Relaxed structures: P21/m Nb2Se3(10-1) on P63/mmc Cr2AlC(0001)

3 cells of Nb2Se3(10-1) on 15 of Cr2AlC(0001), with [101] along [7-5-20]; the film is strained by +3.0% and −2.5% in the plane and +0.1% along its normal. The learned potential PET-MAD placed the film on the substrate, for up to three pairs of terminations. DFT then relaxed up to 6 Å on each side of the interface, with the rest of the substrate held and the rest of the film rigid, and the same atoms of each slab alone.

The interface (30 Al, 30 C, 60 Cr, 24 Nb and 36 Se atoms), relaxed in r2SCAN+rVV10:
180
Lattice="-2.8242 9.7834 0 -9.8848 -2.4459 0 0 0 35.84" pbc="T T F"
Al -9.89 -0.809 6.862
Al -7.065 -0.809 6.862
Al -4.241 -0.809 6.862
Al -8.477 1.637 6.862
Al -5.653 1.637 6.862
Al -2.829 1.637 6.862
Al -9.89 4.082 6.862
Al -7.065 4.082 6.862
Al -4.241 4.082 6.862
Al -1.417 4.082 6.862
Al -11.302 6.528 6.862
Al -8.478 6.528 6.862
Al -5.653 6.528 6.862
Al -2.829 6.528 6.862
Al -4.241 8.974 6.862
Cr -8.473 -1.628 9.038
Cr -9.885 0.818 9.038
Cr -7.061 0.818 9.038
Cr -4.237 0.818 9.038
Cr -1.412 0.818 9.038
Cr -11.297 3.264 9.038
Cr -8.473 3.264 9.038
Cr -5.649 3.264 9.038
Cr -2.824 3.264 9.038
Cr -9.885 5.71 9.038
Cr -7.061 5.71 9.038
Cr -4.237 5.71 9.038
Cr -8.473 8.156 9.038
Cr -5.649 8.156 9.038
Cr -2.824 8.156 9.038
C -8.473 0.004 10.095
C -5.649 0.004 10.095
C -2.824 0.004 10.095
C 0 0.004 10.095
C -9.885 2.45 10.095
C -7.061 2.45 10.095
C -4.236 2.45 10.095
C -1.412 2.45 10.095
C -11.297 4.895 10.095
C -8.473 4.895 10.095
C -5.649 4.895 10.095
C -2.824 4.895 10.095
C -9.885 7.341 10.095
C -7.061 7.341 10.095
C -4.236 7.341 10.095
Cr -9.884 -0.813 11.177
Cr -7.06 -0.813 11.177
Cr -4.235 -0.813 11.177
Cr -8.472 1.633 11.177
Cr -5.647 1.633 11.177
Cr -2.823 1.633 11.177
Cr -9.884 4.079 11.177
Cr -7.06 4.079 11.177
Cr -4.235 4.079 11.177
Cr -1.411 4.079 11.177
Cr -11.296 6.525 11.177
Cr -8.472 6.525 11.177
Cr -5.647 6.525 11.177
Cr -2.823 6.525 11.177
Cr -4.235 8.971 11.177
Al -2.814 3.25 13.25
Al -11.294 3.26 13.248
Al -5.654 3.255 13.248
Al -4.243 5.71 13.242
Al -8.473 -1.616 13.264
Al -9.875 0.808 13.259
Al -7.059 0.814 13.258
Al -4.226 0.817 13.256
Al -1.407 0.821 13.265
Al -8.471 3.255 13.252
Al -9.895 5.718 13.258
Al -7.071 5.71 13.253
Al -8.476 8.169 13.265
Al -5.649 8.166 13.259
Al -2.832 8.168 13.255
Cr -5.646 1.615 15.344
Cr -9.874 4.08 15.321
Cr -7.053 4.066 15.332
Cr -4.237 4.067 15.291
Cr -1.399 4.058 15.318
Cr -8.485 6.548 15.332
Cr -5.658 6.536 15.324
Cr -2.83 6.532 15.305
Cr -9.897 -0.808 15.383
Cr -7.075 -0.795 15.377
Cr -4.223 -0.804 15.367
Cr -8.462 1.609 15.36
Cr -2.815 1.608 15.372
Cr -11.318 6.56 15.352
Cr -4.253 8.993 15.367
C -5.636 -0.005 16.441
C -9.864 2.436 16.407
C -7.04 2.433 16.424
C -4.234 2.434 16.392
C -1.421 2.442 16.43
C -11.303 4.899 16.39
C -8.475 4.91 16.392
C -5.643 4.894 16.369
C -2.81 4.887 16.354
C -4.258 7.323 16.398
C -9.908 7.367 16.444
C -7.075 7.354 16.41
C -8.492 0.011 16.465
C -2.81 -0.01 16.486
C -0.021 0.02 16.472
Cr -5.599 3.244 17.434
Cr -11.272 3.253 17.362
Cr -8.424 3.268 17.404
Cr -2.833 3.282 17.421
Cr -4.23 5.637 17.383
Cr -9.901 5.727 17.383
Cr -7.056 5.717 17.392
Cr -2.867 8.119 17.38
Cr -8.506 -1.576 17.493
Cr -9.912 0.832 17.513
Cr -7.03 0.816 17.516
Cr -4.231 0.826 17.475
Cr -5.66 8.11 17.488
Cr -8.503 8.174 17.474
Cr -1.407 0.884 17.588
Se -4.133 4.166 19.424
Se -6.867 6.917 19.501
Se -10.809 2.701 19.639
Se -7.541 3.487 19.606
Se -3.43 7.665 19.614
Se -9.646 -1.42 19.733
Se -6.471 -0.507 19.661
Se -3.153 0.468 19.661
Se -10.059 5.955 19.706
Nb -8.606 1.064 19.905
Nb -5.513 1.873 19.909
Nb -1.733 2.707 19.946
Nb -6.255 5.116 21.243
Nb -2.905 5.865 21.293
Nb -9.523 4.189 21.387
Nb -5.28 7.816 21.351
Nb -11.849 6.211 21.489
Nb -8.574 7.015 21.456
Nb -6.602 0.376 22.138
Nb -3.371 1.218 22.133
Nb -9.972 -0.46 22.164
Se -5.481 2.658 22.403
Se -2.181 3.446 22.443
Se -8.752 1.771 22.476
Se -4.721 6.004 23.041
Se -7.781 -1.862 23.098
Se -4.476 -1.014 23.052
Se -1.232 -0.248 23.066
Se -11.324 4.337 23.138
Se -7.958 5.192 23.105
Se -10.018 -0.183 25.391
Se -6.723 0.632 25.391
Se -3.428 1.448 25.391
Se -9.349 3.26 25.536
Se -6.054 4.075 25.536
Se -2.759 4.89 25.536
Se -11.833 5.753 25.752
Se -8.538 6.568 25.752
Se -5.243 7.384 25.752
Nb -7.833 -1.753 26.02
Nb -4.538 -0.938 26.02
Nb -1.243 -0.123 26.02
Nb -8.733 1.449 27.189
Nb -5.438 2.264 27.189
Nb -2.143 3.079 27.189
Nb -11.143 3.401 27.351
Nb -7.848 4.216 27.351
Nb -4.553 5.031 27.351
Nb -12.022 6.63 28.073
Nb -8.727 7.445 28.073
Nb -5.433 8.261 28.073
Se -8.013 -0.934 28.522
Se -4.718 -0.119 28.522
Se -1.423 0.696 28.522
Se -9.884 5.202 28.9
Se -6.589 6.017 28.9
Se -3.294 6.832 28.9
Se -10.518 1.602 29.043
Se -7.224 2.417 29.043
Se -3.929 3.232 29.043

The strained slab of P21/m Nb2Se3(10-1) alone (24 Nb and 36 Se atoms), relaxed in r2SCAN+rVV10:
60
Lattice="-2.8242 9.7834 0 -9.8848 -2.4459 0 0 0 23.04" pbc="T T F"
Se -6.641 6.862 6.691
Se -3.452 7.636 6.715
Se -7.4 3.301 6.803
Se -4.127 4.122 6.789
Se -10.694 2.5 6.861
Se -10.058 6.084 6.901
Se -9.78 -1.134 7.247
Se -6.43 -0.344 7.256
Se -3.144 0.489 7.257
Nb -8.562 1.079 7.691
Nb -5.258 1.895 7.691
Nb -2.004 2.748 7.685
Nb -9.304 4.22 8.434
Nb -6.174 5.032 8.413
Nb -2.962 5.852 8.466
Nb -8.351 7.112 8.522
Nb -12.099 6.318 8.626
Nb -5.187 7.957 8.624
Nb -9.93 -0.305 9.75
Nb -3.354 1.334 9.743
Nb -6.626 0.493 9.753
Se -5.47 2.773 10.05
Se -8.742 1.956 10.051
Se -2.176 3.604 10.051
Se -11.25 4.477 10.149
Se -7.924 5.285 10.248
Se -4.704 6.06 10.268
Se -7.776 -1.845 10.368
Se -4.456 -1.064 10.382
Se -1.188 -0.224 10.42
Se -9.998 -0.187 12.7
Se -6.703 0.628 12.7
Se -3.408 1.444 12.7
Se -9.329 3.256 12.845
Se -6.035 4.071 12.845
Se -2.74 4.886 12.845
Se -11.813 5.749 13.06
Se -8.518 6.564 13.06
Se -5.223 7.379 13.06
Nb -7.814 -1.757 13.329
Nb -4.519 -0.942 13.329
Nb -1.224 -0.127 13.329
Nb -8.713 1.444 14.498
Nb -5.418 2.26 14.498
Nb -2.123 3.075 14.498
Nb -11.123 3.396 14.66
Nb -7.829 4.212 14.66
Nb -4.534 5.027 14.66
Nb -12.003 6.626 15.382
Nb -8.708 7.441 15.382
Nb -5.413 8.256 15.382
Se -7.994 -0.939 15.831
Se -4.699 -0.123 15.831
Se -1.404 0.692 15.831
Se -9.864 5.197 16.208
Se -6.569 6.013 16.208
Se -3.275 6.828 16.208
Se -10.499 1.597 16.351
Se -7.204 2.413 16.351
Se -3.909 3.228 16.351

The interface (30 Al, 30 C, 60 Cr, 24 Nb and 36 Se atoms), relaxed in r2SCAN+rVV10:
180
Lattice="-2.8242 9.7834 0 -9.8848 -2.4459 0 0 0 35.84" pbc="T T F"
Cr -9.883 -0.815 6.852
Cr -7.058 -0.815 6.852
Cr -4.234 -0.815 6.852
Cr -8.47 1.631 6.852
Cr -5.646 1.631 6.852
Cr -2.822 1.631 6.852
Cr -9.883 4.077 6.852
Cr -7.058 4.077 6.852
Cr -4.234 4.077 6.852
Cr -1.41 4.077 6.852
Cr -11.295 6.523 6.852
Cr -8.47 6.523 6.852
Cr -5.646 6.523 6.852
Cr -2.822 6.523 6.852
Cr -4.234 8.968 6.852
C -9.883 -2.445 7.863
C -8.471 0.001 7.863
C -5.647 0.001 7.863
C -2.823 0.001 7.863
C -9.883 2.447 7.863
C -7.059 2.447 7.863
C -4.235 2.447 7.863
C -1.411 2.447 7.863
C -11.295 4.893 7.863
C -8.471 4.893 7.863
C -5.647 4.893 7.863
C -2.823 4.893 7.863
C -9.883 7.339 7.863
C -7.059 7.339 7.863
C -4.235 7.339 7.863
Cr -8.469 -1.629 8.957
Cr -9.881 0.817 8.957
Cr -7.057 0.817 8.957
Cr -4.232 0.817 8.957
Cr -1.408 0.817 8.957
Cr -11.293 3.262 8.957
Cr -8.469 3.262 8.957
Cr -5.645 3.262 8.957
Cr -2.82 3.262 8.957
Cr -9.881 5.708 8.957
Cr -7.057 5.708 8.957
Cr -4.232 5.708 8.957
Cr -8.469 8.154 8.957
Cr -5.645 8.154 8.957
Cr -2.82 8.154 8.957
Al -9.885 -0.815 11.056
Al -7.061 -0.815 11.056
Al -4.236 -0.815 11.056
Al -8.473 1.631 11.056
Al -5.649 1.631 11.056
Al -2.824 1.631 11.056
Al -9.885 4.076 11.056
Al -7.061 4.076 11.056
Al -4.236 4.076 11.056
Al -1.412 4.076 11.056
Al -11.297 6.522 11.056
Al -8.473 6.522 11.056
Al -5.649 6.522 11.056
Al -2.824 6.522 11.056
Al -4.236 8.968 11.056
Cr -9.875 0.813 13.136
Cr -4.261 0.797 13.123
Cr -1.401 0.818 13.112
Cr -8.476 3.249 13.141
Cr -5.665 3.25 13.123
Cr -11.292 3.26 13.136
Cr -2.828 3.273 13.101
Cr -9.891 5.696 13.147
Cr -7.062 5.703 13.134
Cr -4.242 5.715 13.122
Cr -5.658 8.153 13.134
Cr -2.817 8.158 13.138
Cr -8.466 -1.639 13.151
Cr -7.061 0.798 13.152
Cr -8.473 8.143 13.154
C -8.476 -0.012 14.217
C -5.646 -0.018 14.229
C -2.829 0.005 14.176
C -0.003 0.002 14.207
C -9.9 2.437 14.211
C -7.056 2.431 14.206
C -4.247 2.444 14.162
C -1.419 2.45 14.171
C -11.308 4.884 14.215
C -8.476 4.878 14.201
C -5.643 4.892 14.185
C -2.834 4.895 14.181
C -9.889 7.317 14.22
C -7.052 7.335 14.216
C -4.235 7.351 14.191
Cr -2.843 1.638 15.183
Cr -4.244 4.066 15.236
Cr -9.9 -0.809 15.287
Cr -7.061 -0.843 15.305
Cr -4.215 -0.813 15.313
Cr -8.474 1.627 15.294
Cr -5.637 1.622 15.299
Cr -9.896 4.058 15.299
Cr -7.05 4.068 15.267
Cr -1.443 4.063 15.273
Cr -11.31 6.506 15.317
Cr -8.463 6.497 15.272
Cr -5.627 6.526 15.272
Cr -2.843 6.519 15.271
Cr -4.248 8.993 15.258
Al -9.937 0.848 17.213
Al -7.043 0.776 17.194
Al -1.52 0.921 17.229
Al -8.457 3.278 17.189
Al -5.596 3.284 17.224
Al -9.914 5.683 17.223
Al -6.983 5.721 17.201
Al -8.439 8.099 17.223
Al -8.579 -1.672 17.251
Al -4.111 0.859 17.309
Al -11.424 3.241 17.265
Al -2.854 3.313 17.346
Al -4.184 5.688 17.331
Al -5.533 8.127 17.35
Al -2.962 8.118 17.301
Se -9.111 6.773 19.401
Se -9.789 -2.062 19.495
Se -11.667 4.453 19.55
Se -7.128 0.309 19.569
Se -10.639 1.194 19.568
Se -8.15 3.53 19.575
Se -4.899 2.629 19.694
Se -3.794 -0.696 19.803
Nb -2.503 1.598 19.828
Se -5.742 5.852 19.762
Nb -3.378 4.72 19.979
Nb -4.279 7.925 20.021
Nb -8.99 -0.099 21.231
Nb -10.888 6.436 21.232
Nb -9.954 3.141 21.282
Nb -8.071 5.366 21.338
Nb -6.176 -1.232 21.351
Nb -7.124 2.083 21.388
Nb -3.891 2.914 22.078
Nb -2.899 -0.41 22.154
Nb -4.807 6.167 22.2
Se -1.608 1.766 22.324
Se -2.528 5.025 22.437
Se -3.437 8.3 22.459
Se -8.044 -1.597 23.031
Se -5.289 0.752 22.99
Se -6.251 4.029 23.029
Se -9.925 4.947 23.029
Se -7.175 7.292 23.037
Se -8.996 1.645 23.057
Se -2.731 -0.317 25.334
Se -3.672 2.944 25.334
Se -4.613 6.205 25.334
Se -9.968 -0.462 25.48
Se -10.91 2.799 25.48
Se -11.851 6.06 25.48
Se -6.567 -1.367 25.695
Se -7.509 1.894 25.695
Se -8.45 5.155 25.695
Nb -5.183 0.79 25.963
Nb -6.124 4.051 25.963
Nb -7.066 7.312 25.963
Nb -1.96 1.612 27.133
Nb -2.901 4.873 27.133
Nb -3.843 8.134 27.133
Nb -8.95 -1.946 27.294
Nb -9.891 1.316 27.294
Nb -10.832 4.577 27.294
Nb -5.713 -1.092 28.017
Nb -6.654 2.169 28.017
Nb -7.596 5.43 28.017
Se -4.384 1.043 28.465
Se -5.325 4.304 28.465
Se -6.267 7.566 28.465
Se -8.019 0.046 28.843
Se -8.96 3.307 28.843
Se -9.902 6.568 28.843
Se -0.935 0.142 28.986
Se -1.876 3.403 28.986
Se -2.817 6.664 28.986
